Relaxed surfaces of YMoB4 (Pbam)

Miller indices refer to the conventional cell with roughly a = 6.1 Å, b = 11.7 Å, c = 3.6 Å. A slab's termination, or an adsorbate's site, needn't be the most stable one. Unless it was free, the lattice is the bulk crystal's, which may come from another functional.

A (211) slab (80 B, 20 Mo and 20 Y atoms), relaxed in r2SCAN:
120
Lattice="9.4229 0 0 2.786 11.8664 0 0 0 25.5608" pbc="T T F"
B 12.176 11.829 7.836
B 3.836 5.816 7.9
B 8.23 5.896 7.875
Mo 6.068 6.343 7.874
B 7.953 7.556 7.892
B 7.234 11.724 7.948
Y 7.017 1.168 7.999
B 4.22 1.515 7.995
Y 10.792 7.023 7.994
Mo 2.254 0.367 8.071
B 9.022 3.12 8.226
B 3.202 8.879 8.179
Y 2.374 3.422 8.443
B 9.76 1.603 8.499
B 4.053 7.448 8.519
Y 6.125 9.38 8.464
B 3.64 10.498 8.464
Mo 10.815 10.107 8.555
Mo 7.049 4.179 8.673
B 4.769 4.594 8.679
B 9.299 4.749 8.669
B 8.838 8.83 8.724
B 8.484 10.71 8.697
B 5.101 2.817 8.78
B 5.332 7.222 9.933
B 1.665 1.217 9.998
B 10.445 5.279 10.025
B 5.663 5.492 9.994
B 4.708 11.188 9.992
Mo 3.327 5.877 10.11
B 9.518 11.393 10.056
Mo 11.908 11.825 10.086
B 10.037 8.501 10.154
B 6.323 2.614 10.268
Y 4.324 0.703 10.413
Y 8.073 6.609 10.357
B 10.756 6.958 10.747
B 7.07 1.092 10.822
Y 9.03 2.971 10.806
Y 3.375 8.926 10.779
Mo 8.076 9.677 10.841
Mo 4.356 3.746 10.861
B 6.659 4.345 10.949
B 10.415 10.1 10.857
B 2.012 4.137 10.994
B 2.361 2.406 11.114
B 6.068 8.426 11.066
B 5.751 10.234 11.052
B 8.282 0.729 12.207
B 2.56 6.766 12.185
B 11.37 10.773 12.219
B 2.899 5.002 12.252
B 7.684 4.818 12.351
Mo 10.002 5.418 12.379
B 7.267 8.065 12.441
B 6.718 10.92 12.386
Mo 9.069 11.339 12.396
B 3.56 2.213 12.518
Y 5.294 6.173 12.546
Y 1.546 0.239 12.598
Y 6.259 2.529 13.014
B 7.993 6.489 13.043
Y 10.007 8.462 12.963
B 4.286 0.637 13.12
Mo 1.551 3.284 13.182
B 3.87 3.884 13.21
Mo 5.27 9.229 13.165
B 7.621 9.649 13.175
B 8.654 3.7 13.309
B 2.969 9.795 13.342
B 8.993 1.936 13.376
B 3.271 7.973 13.354
B 9.192 6.296 14.447
B 5.485 0.276 14.495
B 8.588 10.334 14.509
B 4.894 4.357 14.611
B 9.541 4.565 14.567
Mo 7.197 4.956 14.7
B 4.483 7.61 14.739
B 3.924 10.468 14.703
Mo 6.263 10.891 14.72
B 0.797 1.744 14.814
Y 2.523 5.731 14.755
Y 10.964 11.642 14.782
Y 7.229 7.998 15.148
Y 3.48 2.093 15.204
B 5.23 6.088 15.293
B 1.516 0.201 15.407
Mo 8.226 2.824 15.45
B 1.108 3.423 15.536
Mo 2.431 8.743 15.475
B 4.821 9.175 15.505
B 6.221 1.48 15.628
B 5.89 3.21 15.566
B 9.888 7.485 15.562
B 9.631 9.38 15.568
B 6.452 5.885 16.781
B 5.501 11.738 16.837
B 2.254 3.953 16.891
B 6.784 4.108 16.882
Mo 4.504 4.522 16.888
B 5.855 9.858 16.864
B 7.5 1.254 17.041
Mo 3.524 10.461 17.006
Y 9.179 5.28 17.118
B 1.793 7.099 17.061
B 10.699 10.07 17.097
Y 8.214 11.189 17.096
B 2.531 5.582 17.335
B 11.137 11.689 17.382
Mo 9.299 8.335 17.49
Y 0.761 1.679 17.567
B 7.333 7.187 17.566
Y 4.536 7.534 17.562
B 7.105 8.845 17.612
B 3.6 1.146 17.669
Mo 5.486 2.359 17.687
B 3.323 2.806 17.685
B 7.717 2.886 17.661
B 2.163 8.74 17.725

A (041) slab (80 B, 20 Mo and 20 Y atoms), relaxed in r2SCAN:
120
Lattice="6.0239 0 0 0 18.5867 0 0 0 25.5388" pbc="T T F"
B 5.383 4.583 7.812
B 3.653 13.876 7.812
B 4.4 9.012 7.941
B 4.636 18.306 7.941
Y 3.778 2.403 7.958
Mo 5.259 6.879 8.047
B 0.054 9.013 7.956
Y 5.258 11.696 7.958
Mo 3.777 16.172 8.047
B 2.958 18.307 7.956
B 2.264 4.563 8.184
B 0.748 13.856 8.184
B 3.795 5.189 8.425
Y 2.246 7.523 8.449
B 5.241 14.483 8.425
Y 0.766 16.816 8.449
B 0.754 5.273 8.545
B 2.258 14.567 8.545
Mo 0.786 2.964 8.563
Mo 2.226 12.257 8.563
B 1.743 0.791 8.73
B 5.858 0.758 8.686
B 1.269 10.085 8.73
B 3.178 10.051 8.686
B 5.327 1.887 10.038
B 0.211 6.416 10.013
B 4.297 6.429 9.958
B 3.708 11.18 10.038
B 2.801 15.71 10.013
B 4.739 15.723 9.958
Mo 5.25 4.308 10.059
Mo 3.786 13.601 10.059
B 2.215 1.971 10.184
B 0.797 11.264 10.184
Y 5.276 8.987 10.383
Y 3.76 18.281 10.383
Mo 0.771 0.209 10.845
B 3.822 2.46 10.76
Y 2.235 4.736 10.782
Mo 2.241 9.503 10.845
B 5.214 11.753 10.76
Y 0.776 14.029 10.782
B 0.69 2.585 10.869
B 2.322 11.879 10.869
B 3.163 7.287 11.037
B 5.873 16.581 11.037
B 1.32 7.317 11.094
B 1.692 16.61 11.094
B 0.152 3.64 12.224
B 4.303 3.596 12.16
B 2.86 12.933 12.224
B 4.733 12.889 12.16
Mo 5.263 1.437 12.363
B 3.697 8.348 12.358
Mo 3.773 10.73 12.363
B 5.339 17.641 12.358
B 0.818 8.461 12.472
B 2.194 17.754 12.472
Y 5.256 6.187 12.577
Y 3.78 15.481 12.577
Y 2.244 1.919 12.962
Y 0.768 11.212 12.962
B 5.206 8.939 13.067
B 3.83 18.232 13.067
Mo 2.251 6.669 13.175
B 2.327 9.051 13.18
Mo 0.761 15.962 13.175
B 0.685 18.345 13.18
B 3.164 4.466 13.315
B 5.872 13.76 13.315
B 1.291 4.51 13.379
B 1.721 13.804 13.379
B 4.332 0.789 14.444
B 4.704 10.083 14.444
B 0.151 0.819 14.502
B 2.861 10.112 14.502
B 3.702 5.521 14.669
Mo 3.783 7.897 14.694
B 5.334 14.814 14.669
Mo 5.252 17.19 14.694
Y 5.247 3.371 14.757
B 0.81 5.647 14.778
Y 3.788 12.664 14.757
B 2.202 14.94 14.778
Y 0.748 8.412 15.156
Y 2.264 17.706 15.156
B 5.227 6.135 15.354
B 3.809 15.428 15.354
B 3.223 1.69 15.526
Mo 2.238 3.799 15.48
B 2.315 6.219 15.501
B 5.813 10.983 15.526
Mo 0.774 13.092 15.48
B 0.697 15.513 15.501
B 1.285 1.677 15.581
B 1.727 10.97 15.581
B 4.755 7.315 16.809
B 4.281 16.608 16.809
B 2.846 7.348 16.853
B 0.166 16.642 16.853
B 3.766 2.833 16.994
Mo 3.798 5.142 16.975
B 5.27 12.126 16.994
Mo 5.238 14.436 16.975
Y 5.258 0.583 17.09
B 0.783 2.917 17.114
Y 3.778 9.877 17.09
B 2.229 12.21 17.114
B 5.276 3.543 17.355
B 3.76 12.837 17.355
Mo 2.247 1.227 17.491
Mo 0.765 10.521 17.491
Y 0.766 5.704 17.581
B 1.624 8.387 17.598
B 5.97 8.386 17.583
Y 2.246 14.997 17.581
B 1.388 17.68 17.598
B 3.066 17.68 17.583
B 2.371 3.524 17.727
B 0.641 12.817 17.727

A (010) slab (16 B, 4 Mo and 4 Y atoms), relaxed in r2SCAN:
24
Lattice="3.623 0 0 0 6.0239 0 0 0 25.6175" pbc="T T F"
B 1.811 0.046 7.828
B 1.811 1.717 7.868
Y 0 3.734 8.162
Mo 0 0.766 8.834
B 1.811 5.286 9.355
B 1.811 2.202 9.586
B 1.811 3.801 10.269
B 1.811 0.67 10.486
Mo 0 5.245 10.848
Y 0 2.232 11.644
B 1.811 4.288 12.061
B 1.811 0.131 12.154
B 1.811 3.143 13.463
B 1.811 1.276 13.557
Y 0 5.244 13.973
Mo 0 2.233 14.769
B 1.811 3.682 15.132
B 1.811 0.789 15.349
B 1.811 5.214 16.031
B 1.811 2.274 16.263
Mo 0 3.778 16.784
Y 0 0.722 17.456
B 1.811 4.729 17.75
B 1.811 3.058 17.789

A (110) slab (32 B, 8 Mo and 8 Y atoms), relaxed in r2SCAN:
48
Lattice="3.623 0 0 0 13.1048 0 0 0 25.7595" pbc="T T F"
Y 0 7.382 7.656
B 1.811 5.447 7.81
B 1.811 3.791 8.167
B 1.811 9.249 8.549
Y 0 1.556 9.023
Mo 0 4.666 8.997
B 1.811 12.678 9.213
B 1.811 10.886 9.272
B 1.811 6.255 9.405
B 1.811 7.964 9.74
B 1.811 3.338 9.844
Mo 0 9.517 9.841
Mo 0 11.947 10.322
B 1.811 4.961 10.611
B 1.811 0.337 10.795
B 1.811 2.083 11.093
B 1.811 10.539 11.068
Mo 0 3.646 11.312
Y 0 6.751 11.411
B 1.811 8.805 11.392
B 1.811 12.047 11.992
B 1.811 4.827 12.342
B 1.811 3.013 12.723
Y 0 0.879 12.758
B 1.811 8.063 13.037
Y 0 10.198 13.001
B 1.811 6.249 13.418
B 1.811 12.134 13.768
Y 0 4.325 14.349
B 1.811 2.271 14.368
Mo 0 7.43 14.448
B 1.811 0.538 14.691
B 1.811 8.993 14.667
B 1.811 10.739 14.965
B 1.811 6.115 15.149
Mo 0 12.234 15.438
Mo 0 1.559 15.919
B 1.811 7.738 15.915
B 1.811 3.112 16.019
B 1.811 4.821 16.355
B 1.811 0.19 16.487
B 1.811 11.503 16.546
Y 0 9.52 16.737
Mo 0 6.41 16.762
B 1.811 1.828 17.21
B 1.811 7.285 17.592
B 1.811 5.63 17.95
Y 0 3.694 18.104
